Relaxed structures: Im-3m Li(110) on I4/mcm Ta5Ge3(211)

9 cells of Li(110) on 1 of Ta5Ge3(211), with [3-31] along [1-1-1]; the film is strained by +1.3% and −0.9% in the plane and −0.3% along its normal. The learned potential PET-MAD placed the film on the substrate, for up to three pairs of terminations. DFT then relaxed up to 6 Å on each side of the interface, with the rest of the substrate held and the rest of the film rigid, and the same atoms of each slab alone.

The interface (24 Ge, 45 Li and 40 Ta atoms), relaxed in r2SCAN+rVV10:
109
Lattice="7.5759 0 0 2.6175 10.1697 0 0 0 38.4" pbc="T T F"
Ge 7.657 3.425 7.231
Ta 5.408 4.8 7.503
Ge 3.176 1.079 7.738
Ge 3.117 6.208 7.748
Ta 8.062 6.345 7.976
Ta 2.517 3.596 8.408
Ta 5.485 2.192 8.453
Ta 7.18 9.061 8.708
Ta 0.619 1.488 9.085
Ge 4.666 9.466 9.198
Ta 5.316 6.861 9.263
Ta 2.303 8.276 9.315
Ta 7.29 4.493 9.678
Ge 4.586 4.06 10.046
Ge 6.013 0.216 10.456
Ta 3.545 1.35 10.543
Ta 2.498 5.648 10.464
Ge 7.702 6.957 10.55
Ge 1.516 2.993 11.054
Ge 3.952 7.803 11.341
Ta 6.445 2.688 11.364
Ta 0.815 0.197 11.717
Ta 6.335 8.896 11.7
Ta 5.487 5.661 11.979
Ta 9.086 8.171 12.447
Ta 3.613 3.432 12.635
Ta 8.196 4.949 12.638
Ta 5.533 0.954 13.05
Ge 3.054 6.039 13.05
Ge 2.863 0.666 13.333
Ta 0.75 2.219 13.826
Ge 5.969 3.481 13.897
Ge 6.842 6.871 13.898
Ta 4.485 8.133 13.969
Ge 9.948 9.686 14.463
Ge 2.181 4.313 14.745
Ta 7.278 9.398 14.745
Ta 4.613 5.412 15.137
Ta 9.206 6.927 15.155
Ta 3.725 2.2 15.351
Ta 7.33 4.701 15.823
Ta 1.865 0.001 16.005
Ta 6.465 1.46 16.097
Ge 1.288 2.592 16.433
Ta 6.388 7.651 16.439
Ge 3.745 7.394 16.723
Ge 5.139 3.452 17.214
Ta 2.753 4.713 17.343
Ta 9.27 9 17.258
Ge 6.831 10.145 17.312
Ge 8.18 6.25 17.811
Ta 5.505 5.894 18.157
Ge 0.524 0.879 18.285
Ta 2.938 2.063 18.422
Ta 7.479 3.506 18.546
Ta 4.661 8.919 18.698
Ta 5.617 1.331 19.09
Ta 2.727 6.795 19.33
Ta 7.334 8.161 19.393
Ta 4.746 3.997 19.819
Ge 9.68 9.322 19.998
Ge 2.113 4.11 20.057
Ta 7.435 5.566 20.424
Ge 5.103 6.849 20.631
Li 1.007 1.355 20.695
Li 3.479 0.043 20.998
Li 6.589 2.863 21.47
Li 3.677 2.429 21.746
Li 3.748 8.671 21.77
Li 3.139 5.577 21.914
Li 8.844 7.579 21.904
Li 6.029 0.27 21.964
Li 1.248 3.764 22.578
Li 6.341 7.972 22.797
Li 5.693 5.125 22.851
Li 1.288 0.659 23.832
Li 4.129 0.696 24.145
Li 8.26 5.893 24.234
Li 6.596 2.567 24.279
Li 3.412 3.643 24.399
Li 3.652 7.054 24.369
Li 9.053 9.088 24.454
Li 6.944 0.717 26.738
Li 2.184 1.847 26.738
Li 5 2.977 26.738
Li 7.816 4.107 26.738
Li 3.056 5.237 26.738
Li 5.873 6.367 26.738
Li 8.689 7.497 26.738
Li 3.929 8.627 26.738
Li 6.745 9.757 26.738
Li 1.745 0.157 29.147
Li 4.561 1.288 29.147
Li 7.377 2.417 29.147
Li 2.618 3.547 29.147
Li 5.434 4.677 29.147
Li 8.25 5.807 29.147
Li 3.49 6.937 29.147
Li 6.306 8.067 29.147
Li 9.123 9.197 29.147
Li 6.927 0.731 31.502
Li 2.167 1.861 31.502
Li 4.983 2.991 31.502
Li 7.799 4.121 31.502
Li 3.04 5.251 31.502
Li 5.856 6.381 31.502
Li 8.672 7.511 31.502
Li 3.912 8.641 31.502
Li 6.728 9.771 31.502

The slab of I4/mcm Ta5Ge3(211) alone (24 Ge and 40 Ta atoms), relaxed in r2SCAN+rVV10:
64
Lattice="7.5759 0 0 2.6175 10.1697 0 0 0 26.88" pbc="T T F"
Ge 7.657 3.425 6.777
Ta 5.408 4.8 7.048
Ge 3.176 1.079 7.283
Ge 3.117 6.208 7.293
Ta 8.062 6.345 7.521
Ta 5.485 2.192 7.999
Ta 2.517 3.596 7.953
Ta 7.18 9.061 8.254
Ta 0.619 1.488 8.631
Ge 4.666 9.466 8.744
Ta 5.316 6.861 8.809
Ta 2.303 8.276 8.86
Ta 7.29 4.493 9.223
Ge 4.586 4.06 9.591
Ge 6.013 0.216 10.001
Ta 2.498 5.648 10.009
Ta 3.545 1.35 10.088
Ge 7.702 6.957 10.096
Ge 1.516 2.993 10.6
Ta 6.445 2.688 10.909
Ge 3.952 7.803 10.887
Ta 6.335 8.896 11.246
Ta 0.815 0.197 11.263
Ta 5.487 5.661 11.524
Ta 9.086 8.171 11.992
Ta 3.613 3.432 12.18
Ta 8.196 4.949 12.183
Ta 5.533 0.954 12.596
Ge 3.054 6.039 12.596
Ge 2.863 0.666 12.878
Ta 0.75 2.219 13.372
Ge 5.969 3.481 13.443
Ge 6.842 6.871 13.444
Ta 4.485 8.133 13.515
Ge 9.948 9.686 14.008
Ge 2.181 4.313 14.291
Ta 7.278 9.398 14.291
Ta 4.622 5.405 14.67
Ta 9.207 6.94 14.685
Ta 3.723 2.201 14.899
Ta 7.328 4.707 15.366
Ta 4.442 10.154 15.591
Ta 6.481 1.443 15.679
Ge 1.296 2.571 15.995
Ta 6.368 7.66 15.979
Ge 3.73 7.356 16.277
Ge 5.137 3.432 16.756
Ta 9.267 9.011 16.776
Ta 2.77 4.716 16.884
Ge 6.793 10.15 16.88
Ge 8.229 6.302 17.318
Ta 5.535 5.858 17.669
Ta 2.951 2.136 18.03
Ge 0.57 0.88 18.07
Ta 7.479 3.51 18.072
Ta 4.616 8.874 18.226
Ta 5.64 1.302 18.603
Ta 2.788 6.755 18.947
Ta 7.324 8.178 18.879
Ta 4.72 4.013 19.346
Ge 2.092 4.161 19.602
Ge 9.63 9.248 19.586
Ta 7.407 5.564 19.856
Ge 5.187 6.942 20.124

The strained slab of Im-3m Li(110) alone (45 Li atoms), relaxed in r2SCAN+rVV10:
45
Lattice="7.5759 0 0 2.6175 10.1697 0 0 0 23.04" pbc="T T F"
Li 6.879 0.716 6.759
Li 2.119 1.846 6.759
Li 4.935 2.976 6.759
Li 7.751 4.106 6.759
Li 2.991 5.236 6.759
Li 5.808 6.366 6.759
Li 8.624 7.496 6.759
Li 3.864 8.626 6.759
Li 6.68 9.756 6.759
Li 1.696 0.143 9.112
Li 4.513 1.273 9.112
Li 7.329 2.403 9.112
Li 2.569 3.533 9.112
Li 5.385 4.663 9.112
Li 8.201 5.793 9.112
Li 3.442 6.923 9.112
Li 6.258 8.053 9.112
Li 9.074 9.182 9.112
Li 6.897 0.701 11.517
Li 2.137 1.831 11.517
Li 4.953 2.961 11.517
Li 7.769 4.091 11.517
Li 3.009 5.221 11.517
Li 5.826 6.351 11.517
Li 8.642 7.481 11.517
Li 3.882 8.611 11.517
Li 6.698 9.741 11.517
Li 1.698 0.141 13.926
Li 4.514 1.272 13.926
Li 7.331 2.401 13.926
Li 2.571 3.531 13.926
Li 5.387 4.661 13.926
Li 8.203 5.791 13.926
Li 3.443 6.921 13.926
Li 6.259 8.051 13.926
Li 9.076 9.181 13.926
Li 6.88 0.715 16.281
Li 2.12 1.845 16.281
Li 4.936 2.975 16.281
Li 7.752 4.105 16.281
Li 2.993 5.235 16.281
Li 5.809 6.365 16.281
Li 8.625 7.495 16.281
Li 3.865 8.625 16.281
Li 6.681 9.755 16.281

The interface (24 Ge, 45 Li and 40 Ta atoms), relaxed in r2SCAN+rVV10:
109
Lattice="7.5759 0 0 2.6175 10.1697 0 0 0 38.4" pbc="T T F"
Ge 4.748 4.629 7.295
Ge 4.865 9.658 7.368
Ta 9.851 9.947 7.614
Ta 4.097 7.132 8.047
Ta 7.085 5.395 8.216
Ta 6.213 2.429 8.353
Ge 3.664 2.682 8.532
Ta 2.288 4.885 8.745
Ta 4.453 0.125 8.762
Ta 1.373 1.563 8.946
Ta 9.099 7.891 9.111
Ge 6.343 7.555 9.482
Ge 7.72 3.593 10.147
Ta 5.246 4.748 10.094
Ta 4.208 9.086 10.057
Ge 6.778 0.165 10.165
Ge 3.242 6.458 10.643
Ge 3.121 1.083 10.869
Ta 8.161 6.156 10.886
Ta 5.482 2.155 11.313
Ta 2.567 3.637 11.276
Ta 7.222 9.09 11.511
Ta 0.644 1.432 12.01
Ta 5.367 6.876 12.187
Ta 2.342 8.407 12.226
Ta 7.278 4.404 12.613
Ge 4.799 9.489 12.613
Ge 4.608 4.117 12.896
Ta 2.495 5.67 13.389
Ge 5.969 0.152 13.461
Ta 3.613 1.414 13.532
Ge 7.714 6.931 13.46
Ge 1.5 2.967 14.025
Ta 6.405 2.679 14.308
Ge 3.926 7.764 14.308
Ta 0.75 0.201 14.723
Ta 6.359 8.854 14.72
Ta 5.487 5.646 14.905
Ta 9.074 8.138 15.387
Ta 3.634 3.436 15.565
Ta 8.217 4.941 15.609
Ta 5.507 0.947 16.008
Ge 3.063 6.034 16.007
Ge 2.858 0.667 16.296
Ta 0.771 2.222 16.834
Ge 5.998 3.488 16.833
Ge 6.862 6.822 16.846
Ta 4.506 8.128 16.946
Ge 9.943 9.722 17.349
Ge 2.187 4.261 17.68
Ta 7.263 9.318 17.666
Ta 4.623 5.394 18.102
Ta 9.27 6.91 18.137
Ta 3.733 2.216 18.295
Ta 7.369 4.737 18.788
Ta 1.836 0.019 18.935
Ta 6.461 1.516 18.939
Ta 6.631 7.503 19.427
Ge 1.287 2.569 19.626
Ge 3.947 7.51 19.676
Ta 9.248 9.012 19.917
Ge 4.233 0.047 20.104
Ta 2.619 4.988 20.119
Ge 5.119 3.644 20.195
Li 3.041 2.039 21.292
Li 5.29 5.869 21.259
Li 7.503 3.605 21.511
Li 0.514 0.727 21.562
Li 8.021 6.362 21.567
Li 5.107 8.955 21.582
Li 5.594 1.508 21.668
Li 2.92 7.441 22.065
Li 7.723 9.151 22.28
Li 4.452 3.809 22.939
Li 2.374 5.38 23.764
Li 1.459 2.492 23.975
Li 3.029 9.469 24.036
Li 3.342 0.294 24.132
Li 5.23 7.15 24.054
Li 7.009 4.724 24.181
Li 6.133 1.49 24.311
Li 8.236 7.738 24.337
Li 1.009 0.773 26.58
Li 3.825 1.903 26.58
Li 6.642 3.033 26.58
Li 1.882 4.163 26.58
Li 4.698 5.293 26.58
Li 7.514 6.423 26.58
Li 2.754 7.553 26.58
Li 5.571 8.683 26.58
Li 8.387 9.813 26.58
Li 3.387 0.214 28.99
Li 6.203 1.344 28.99
Li 1.443 2.473 28.99
Li 4.259 3.603 28.99
Li 7.075 4.734 28.99
Li 2.316 5.863 28.99
Li 5.132 6.993 28.99
Li 7.948 8.123 28.99
Li 3.188 9.253 28.99
Li 0.993 0.787 31.345
Li 3.809 1.917 31.345
Li 6.625 3.047 31.345
Li 1.865 4.177 31.345
Li 4.681 5.307 31.345
Li 7.497 6.437 31.345
Li 2.737 7.567 31.345
Li 5.554 8.697 31.345
Li 8.37 9.827 31.345

The slab of I4/mcm Ta5Ge3(211) alone (24 Ge and 40 Ta atoms), relaxed in r2SCAN+rVV10:
64
Lattice="7.5759 0 0 2.6175 10.1697 0 0 0 25.92" pbc="T T F"
Ge 4.748 4.629 6.521
Ge 4.865 9.658 6.594
Ta 9.851 9.947 6.84
Ta 4.097 7.132 7.273
Ta 7.085 5.395 7.442
Ta 6.213 2.429 7.579
Ge 3.664 2.682 7.758
Ta 4.453 0.125 7.988
Ta 2.288 4.885 7.971
Ta 1.373 1.563 8.172
Ta 9.099 7.891 8.337
Ge 6.343 7.555 8.708
Ta 5.246 4.748 9.32
Ta 4.208 9.086 9.283
Ge 6.778 0.165 9.391
Ge 7.72 3.593 9.373
Ge 3.242 6.458 9.869
Ge 3.121 1.083 10.095
Ta 8.161 6.156 10.112
Ta 5.482 2.155 10.539
Ta 2.567 3.637 10.502
Ta 7.222 9.09 10.736
Ta 0.644 1.432 11.236
Ta 5.367 6.876 11.412
Ta 2.342 8.407 11.452
Ta 7.278 4.404 11.839
Ge 4.799 9.489 11.839
Ge 4.608 4.117 12.121
Ta 2.495 5.67 12.615
Ge 5.969 0.152 12.687
Ge 7.714 6.931 12.686
Ta 3.613 1.414 12.758
Ge 1.5 2.967 13.251
Ta 6.405 2.679 13.534
Ge 3.926 7.764 13.534
Ta 0.75 0.201 13.949
Ta 6.359 8.854 13.946
Ta 5.487 5.646 14.131
Ta 9.063 8.155 14.617
Ta 3.644 3.443 14.781
Ta 8.2 4.93 14.84
Ge 3.038 6.046 15.199
Ta 5.507 0.937 15.253
Ge 2.869 0.672 15.541
Ge 6.872 6.854 16.046
Ta 0.76 2.212 16.078
Ge 5.982 3.46 16.073
Ta 4.488 8.154 16.151
Ge 9.959 9.738 16.598
Ge 2.214 4.235 16.888
Ta 7.276 9.289 16.952
Ta 4.661 5.478 17.234
Ta 9.25 6.894 17.362
Ta 3.743 2.195 17.571
Ta 7.403 4.671 17.975
Ta 1.869 0.054 18.201
Ta 6.492 1.498 18.227
Ta 6.508 7.408 18.651
Ge 1.354 2.602 18.929
Ge 3.861 7.566 18.939
Ta 9.133 8.997 19.101
Ta 2.898 5 19.211
Ge 5.208 3.73 19.3
Ge 4.259 0.088 19.416

The interface (24 Ge, 45 Li and 40 Ta atoms), relaxed in r2SCAN+rVV10:
109
Lattice="7.5759 0 0 2.6175 10.1697 0 0 0 38.4" pbc="T T F"
Ge 7.653 3.543 7.398
Ge 9.365 10.117 7.521
Ta 4.137 8.857 7.587
Ta 5.387 4.853 7.697
Ge 3.115 6.297 7.84
Ge 3.057 1.087 7.866
Ta 8.02 6.337 8.15
Ta 5.482 2.158 8.586
Ta 2.519 3.661 8.559
Ta 7.137 9.094 8.79
Ta 0.635 1.475 9.23
Ta 5.288 6.936 9.438
Ta 2.356 8.355 9.554
Ta 7.291 4.512 9.871
Ge 4.796 9.596 9.93
Ge 4.607 4.061 10.208
Ta 2.526 5.651 10.642
Ge 5.955 0.189 10.689
Ta 3.619 1.455 10.736
Ge 7.713 6.98 10.715
Ge 1.517 2.999 11.239
Ta 6.443 2.683 11.553
Ge 3.949 7.77 11.599
Ta 0.727 0.211 12.001
Ta 6.375 8.877 11.973
Ta 5.498 5.645 12.186
Ta 9.069 8.157 12.668
Ta 3.613 3.432 12.85
Ta 8.196 4.949 12.853
Ta 5.533 0.954 13.265
Ge 3.054 6.039 13.265
Ge 2.863 0.666 13.548
Ta 0.75 2.219 14.041
Ge 5.969 3.481 14.112
Ge 6.842 6.871 14.113
Ta 4.485 8.133 14.184
Ge 9.948 9.686 14.677
Ge 2.179 4.311 14.953
Ta 7.279 9.384 14.962
Ta 4.631 5.41 15.344
Ta 9.207 6.915 15.375
Ta 3.726 2.199 15.562
Ta 7.331 4.722 16.069
Ta 1.873 0.011 16.211
Ta 6.463 1.462 16.314
Ge 1.279 2.593 16.649
Ta 6.416 7.634 16.684
Ge 3.752 7.391 16.924
Ge 5.14 3.506 17.401
Ta 9.296 9 17.497
Ge 6.861 10.159 17.468
Ta 2.754 4.715 17.552
Ge 8.212 6.244 18.105
Ge 0.542 0.877 18.502
Ta 5.45 5.94 18.483
Ta 2.959 2.02 18.596
Ta 7.439 3.475 18.747
Ta 4.716 8.96 18.86
Ta 5.648 1.344 19.264
Ta 2.834 6.762 19.533
Ta 7.38 8.289 19.458
Ta 4.69 3.908 20.001
Ge 2.048 4.013 20.204
Ge 9.727 9.293 20.314
Li 7.596 5.456 20.849
Li 0.931 1.452 20.88
Li 5.395 6.767 21.248
Li 7.187 10.134 21.619
Li 4.397 8.998 21.704
Li 3.362 2.255 21.769
Li 6.478 2.844 21.812
Li 8.899 7.588 22.038
Li 3.079 5.307 22.113
Li 9.766 10.014 23.229
Li 5.761 4.999 23.651
Li 6.698 8.22 23.866
Li 2.38 0.436 24.141
Li 8.163 2.741 24.081
Li 3.709 7.32 24.13
Li 5.15 1.629 24.174
Li 8.551 5.833 24.181
Li 3.276 3.71 24.282
Li 7.469 0.963 26.526
Li 2.709 2.093 26.526
Li 5.526 3.223 26.526
Li 8.342 4.353 26.526
Li 3.582 5.483 26.526
Li 6.398 6.613 26.526
Li 9.214 7.743 26.526
Li 4.454 8.873 26.526
Li 7.27 10.003 26.526
Li 2.271 0.403 28.936
Li 5.087 1.533 28.936
Li 7.903 2.663 28.936
Li 3.143 3.793 28.936
Li 5.959 4.923 28.936
Li 8.775 6.053 28.936
Li 4.016 7.183 28.936
Li 6.832 8.313 28.936
Li 9.648 9.443 28.936
Li 7.452 0.977 31.291
Li 2.692 2.107 31.291
Li 5.509 3.237 31.291
Li 8.325 4.367 31.291
Li 3.565 5.497 31.291
Li 6.381 6.627 31.291
Li 9.197 7.757 31.291
Li 4.437 8.887 31.291
Li 7.254 10.017 31.291

The slab of I4/mcm Ta5Ge3(211) alone (24 Ge and 40 Ta atoms), relaxed in r2SCAN+rVV10:
64
Lattice="7.5759 0 0 2.6175 10.1697 0 0 0 25.92" pbc="T T F"
Ge 7.653 3.543 6.524
Ge 9.365 10.117 6.647
Ta 4.137 8.857 6.713
Ta 5.387 4.853 6.824
Ge 3.057 1.087 6.992
Ge 3.115 6.297 6.966
Ta 8.02 6.337 7.277
Ta 5.482 2.158 7.712
Ta 2.519 3.661 7.685
Ta 7.137 9.094 7.916
Ta 0.635 1.475 8.357
Ta 5.288 6.936 8.564
Ta 2.356 8.355 8.68
Ta 7.291 4.512 8.997
Ge 4.796 9.596 9.056
Ge 4.607 4.061 9.334
Ge 5.955 0.189 9.816
Ta 2.526 5.651 9.768
Ge 7.713 6.98 9.841
Ta 3.619 1.455 9.863
Ge 1.517 2.999 10.365
Ta 6.443 2.683 10.68
Ge 3.949 7.77 10.725
Ta 0.727 0.211 11.127
Ta 6.375 8.877 11.099
Ta 5.498 5.645 11.312
Ta 9.069 8.157 11.794
Ta 3.613 3.432 11.976
Ta 8.196 4.949 11.979
Ta 5.533 0.954 12.391
Ge 3.054 6.039 12.391
Ge 2.863 0.666 12.674
Ta 0.75 2.219 13.167
Ge 5.969 3.481 13.238
Ge 6.842 6.871 13.239
Ta 4.485 8.133 13.31
Ge 9.948 9.686 13.803
Ge 2.174 4.304 14.08
Ta 7.277 9.381 14.081
Ta 4.638 5.408 14.457
Ta 9.201 6.916 14.497
Ta 3.735 2.206 14.692
Ta 7.332 4.712 15.205
Ta 1.823 0.029 15.385
Ta 6.493 1.463 15.446
Ge 1.279 2.598 15.818
Ta 6.424 7.635 15.82
Ge 3.765 7.4 16.018
Ge 4.202 0.021 16.569
Ge 5.168 3.481 16.55
Ta 2.788 4.722 16.649
Ta 9.278 9.017 16.57
Ge 8.213 6.234 17.233
Ta 5.422 5.931 17.595
Ta 2.951 2.084 17.785
Ge 0.562 0.917 17.889
Ta 7.477 3.525 17.948
Ta 4.678 8.919 17.974
Ta 5.613 1.264 18.37
Ta 7.447 8.355 18.521
Ta 2.852 6.725 18.607
Ta 4.698 3.847 19.109
Ge 2.094 4.138 19.347
Ge 9.779 9.204 19.388
